Relaxed structures from a DFT study of these cases:
- S in place of one Ir atom 0.3 Å below the Al/Ir-terminated IrAl(110) surface
- S in place of one Ir atom 2.3 Å below the Al/Ir-terminated IrAl(110) surface
- S in place of one Ir atom 4.4 Å below the Al/Ir-terminated IrAl(110) surface

They can include metastable forms, forms that only their symmetry keeps from distorting, and reference structures, such as a clean host or a free molecule. Many lattices were held, and may come from another functional. Learned potentials proposed many of the starting structures, and made any amorphous part.

A slab (24 Al, 23 Ir and 1 S atoms), relaxed in rev-vdW-DF2 with the first 16 atoms held:
48
Lattice="7.3646 0 0 -2.4549 6.9434 0 0 0 24.1" pbc="T T F"
Al 3.682 0 5.5
Ir 6.137 0.868 5.5
Al 1.227 1.736 5.5
Ir 3.682 2.604 5.5
Al -1.227 3.472 5.5
Ir 1.227 4.34 5.5
Al 3.682 5.207 5.5
Ir -1.227 6.075 5.5
Al 0 0 7.626
Ir 2.455 0.868 7.626
Al 4.91 1.736 7.626
Ir 0 2.604 7.626
Al 2.455 3.472 7.626
Ir 4.91 4.34 7.626
Al 0 5.207 7.626
Ir 2.455 6.075 7.626
Al 1.219 1.741 9.741
Ir 3.685 2.609 9.745
Al 6.135 3.473 9.749
Al 3.687 5.203 9.744
Ir -1.232 6.07 9.745
Al 1.231 6.94 9.736
Ir 6.135 0.868 9.752
Ir 1.225 4.34 9.752
Ir 2.454 0.867 11.83
Al 4.907 1.746 11.894
Ir -0.006 2.607 11.876
Al 2.456 3.468 11.888
Ir 4.909 4.338 11.87
Al -0.011 5.205 11.894
Ir 2.462 6.069 11.86
Al -2.452 6.942 11.888
Ir 6.127 0.868 13.943
Ir 1.224 4.347 13.945
Al 3.667 0.01 13.968
Al 1.244 1.723 14.003
Ir 3.694 2.648 13.97
Ir -1.267 6.048 13.97
Al 3.705 5.191 14.117
Al 6.07 3.518 14.202
Ir 2.501 0.832 15.996
Ir 0.071 2.553 16.019
Ir 2.405 6.115 16.062
Al 4.967 1.763 16.185
Al 2.518 3.429 16.248
Al -0.007 5.143 16.186
Al -2.399 6.895 16.243
S 3.954 4.999 17.483

A slab (24 Al, 23 Ir and 1 S atoms), relaxed in rev-vdW-DF2 with the first 16 atoms held:
48
Lattice="7.3646 0 0 -2.4549 6.9434 0 0 0 24.1" pbc="T T F"
Al 3.682 0 5.5
Ir 6.137 0.868 5.5
Al 1.227 1.736 5.5
Ir 3.682 2.604 5.5
Al -1.227 3.472 5.5
Ir 1.227 4.34 5.5
Al 3.682 5.207 5.5
Ir -1.227 6.075 5.5
Al 0 0 7.626
Ir 2.455 0.868 7.626
Al 4.91 1.736 7.626
Ir 0 2.604 7.626
Al 2.455 3.472 7.626
Ir 4.91 4.34 7.626
Al 0 5.207 7.626
Ir 2.455 6.075 7.626
Al 1.219 1.739 9.74
Ir 3.682 2.603 9.746
Al 6.136 3.473 9.746
Al 3.684 5.206 9.746
Ir -1.233 6.067 9.745
Al 1.233 6.936 9.74
Ir 6.137 0.869 9.753
Ir 1.229 4.34 9.753
Ir 2.448 0.857 11.833
Al 4.909 1.741 11.886
Ir -0.004 2.61 11.873
Al 2.461 3.472 11.886
Ir 4.912 4.343 11.872
Al -0.012 5.211 11.896
Ir 2.463 6.073 11.873
Al -2.447 6.933 11.896
Ir 6.144 0.871 13.942
Ir 1.229 4.347 13.942
Al 3.676 0.027 13.991
Al 1.256 1.738 13.991
Ir 3.711 2.643 13.958
Ir -1.225 6.078 14.04
Al 6.09 3.523 14.139
Al 3.747 5.179 14.139
Ir 2.566 1.024 16.035
Ir 0.023 2.541 15.991
Ir 2.39 6.076 15.991
Al 4.976 1.767 16.18
Al 2.463 3.544 16.18
Al -0.049 5.084 16.223
Al 4.811 6.854 16.223
S -0.868 6.582 17.775

A slab (24 Al, 23 Ir and 1 S atoms), relaxed in rev-vdW-DF2 with the first 16 atoms held:
48
Lattice="7.3646 0 0 -2.4549 6.9434 0 0 0 24.1" pbc="T T F"
Al 3.682 0 5.5
Ir 6.137 0.868 5.5
Al 1.227 1.736 5.5
Ir 3.682 2.604 5.5
Al -1.227 3.472 5.5
Ir 1.227 4.34 5.5
Al 3.682 5.207 5.5
Ir -1.227 6.075 5.5
Al 0 0 7.626
Ir 2.455 0.868 7.626
Al 4.91 1.736 7.626
Ir 0 2.604 7.626
Al 2.455 3.472 7.626
Ir 4.91 4.34 7.626
Al 0 5.207 7.626
Ir 2.455 6.075 7.626
Al 1.225 1.733 9.74
Al -1.224 3.475 9.741
Al 3.684 5.211 9.74
Ir -1.228 6.076 9.713
Al 1.225 6.939 9.741
Ir 6.127 0.875 9.76
Ir 3.68 2.606 9.756
Ir 1.24 4.331 9.768
Ir 2.444 0.86 11.843
Ir 4.914 4.353 11.843
Al 7.341 0.018 11.888
Al 4.863 1.77 11.949
Ir -0.003 2.597 11.863
Al -0.007 5.213 11.862
Ir 2.461 6.081 11.863
Al 2.534 3.417 12.005
Ir 1.219 4.347 13.928
Ir -1.282 6.115 13.939
Ir 6.112 0.888 14.031
Al 1.317 1.77 14.03
Al -1.154 3.531 13.981
Al 3.681 5.114 14.03
Al 1.198 6.856 13.981
S 4.149 2.275 14.766
Ir 2.569 0.848 16.041
Ir 0.048 2.605 16.043
Ir 4.969 4.241 16.042
Ir 2.471 6.033 16.044
Al 0.001 5.209 16.275
Al -2.346 6.868 16.26
Al 2.381 3.526 16.439
Al 5.158 1.563 16.818

A slab (24 Al, 23 Ir and 1 S atoms), relaxed in rev-vdW-DF2 with the first 16 atoms held:
48
Lattice="7.3646 0 0 -2.4549 6.9434 0 0 0 24.1" pbc="T T F"
Al 3.682 0 5.5
Ir 6.137 0.868 5.5
Al 1.227 1.736 5.5
Ir 3.682 2.604 5.5
Al -1.227 3.472 5.5
Ir 1.227 4.34 5.5
Al 3.682 5.207 5.5
Ir -1.227 6.075 5.5
Al 0 0 7.626
Ir 2.455 0.868 7.626
Al 4.91 1.736 7.626
Ir 0 2.604 7.626
Al 2.455 3.472 7.626
Ir 4.91 4.34 7.626
Al 0 5.207 7.626
Ir 2.455 6.075 7.626
Al 1.223 1.737 9.739
Al -1.222 3.471 9.739
Al 3.68 5.212 9.739
Ir -1.227 6.076 9.722
Al 1.23 6.94 9.739
Ir 6.127 0.876 9.761
Ir 3.682 2.604 9.77
Ir 1.238 4.333 9.761
Ir 2.45 0.861 11.868
Ir 0.001 2.604 11.86
Ir 4.916 4.347 11.866
Al -0.01 5.215 11.863
Ir 2.455 6.076 11.86
Al -2.444 6.936 11.863
Al 4.858 1.773 11.968
Al 2.508 3.435 11.967
Ir 6.168 0.846 13.906
Ir 1.197 4.361 13.906
Al 3.689 0.118 13.997
Al 1.337 1.781 13.997
Al 6.027 3.425 13.996
Al 3.676 5.088 13.996
Ir -1.227 6.075 13.999
Ir 0 2.603 15.948
Ir 2.456 6.075 15.948
Ir 2.461 0.876 16.059
Ir 4.902 4.328 16.057
Al 5.093 1.607 16.162
Al 2.273 3.6 16.162
Al -0.009 5.213 16.188
Al -2.446 6.936 16.188
S 3.677 2.595 17.647

A slab (24 Al, 23 Ir and 1 S atoms), relaxed in rev-vdW-DF2 with the first 16 atoms held:
48
Lattice="7.3646 0 0 -2.4549 6.9434 0 0 0 24.1" pbc="T T F"
Al 3.682 0 5.5
Ir 6.137 0.868 5.5
Al 1.227 1.736 5.5
Ir 3.682 2.604 5.5
Al -1.227 3.472 5.5
Ir 1.227 4.34 5.5
Al 3.682 5.207 5.5
Ir -1.227 6.075 5.5
Al 0 0 7.626
Ir 2.455 0.868 7.626
Al 4.91 1.736 7.626
Ir 0 2.604 7.626
Al 2.455 3.472 7.626
Ir 4.91 4.34 7.626
Al 0 5.207 7.626
Ir 2.455 6.075 7.626
Ir 3.694 2.621 9.741
Al -1.226 3.47 9.735
Al 3.678 5.21 9.736
Ir -1.24 6.059 9.742
Al 3.648 0.025 9.788
Ir 6.136 0.867 9.757
Al 1.264 1.71 9.796
Ir 1.228 4.341 9.756
Al 4.928 1.749 11.867
Ir -0.016 2.615 11.868
Al 2.456 3.471 11.869
Ir 4.904 4.343 11.878
Al -0.006 5.184 11.868
Ir 2.468 6.066 11.874
Al 4.909 6.942 11.87
S 2.498 0.839 12.411
Ir 6.143 0.864 13.952
Ir 3.671 2.569 13.955
Ir 1.234 4.333 13.952
Ir -1.201 6.094 13.956
Al 6.131 3.474 14.055
Al 3.697 5.195 14.06
Al 1.147 1.791 14.184
Al 1.326 6.872 14.21
Ir 4.917 4.331 16.041
Ir 2.457 0.862 16.104
Ir -0.041 2.629 16.113
Ir 2.513 6.032 16.125
Al 4.899 1.724 16.348
Al 2.46 3.448 16.346
Al 0.005 5.215 16.347
Al -2.434 6.94 16.346
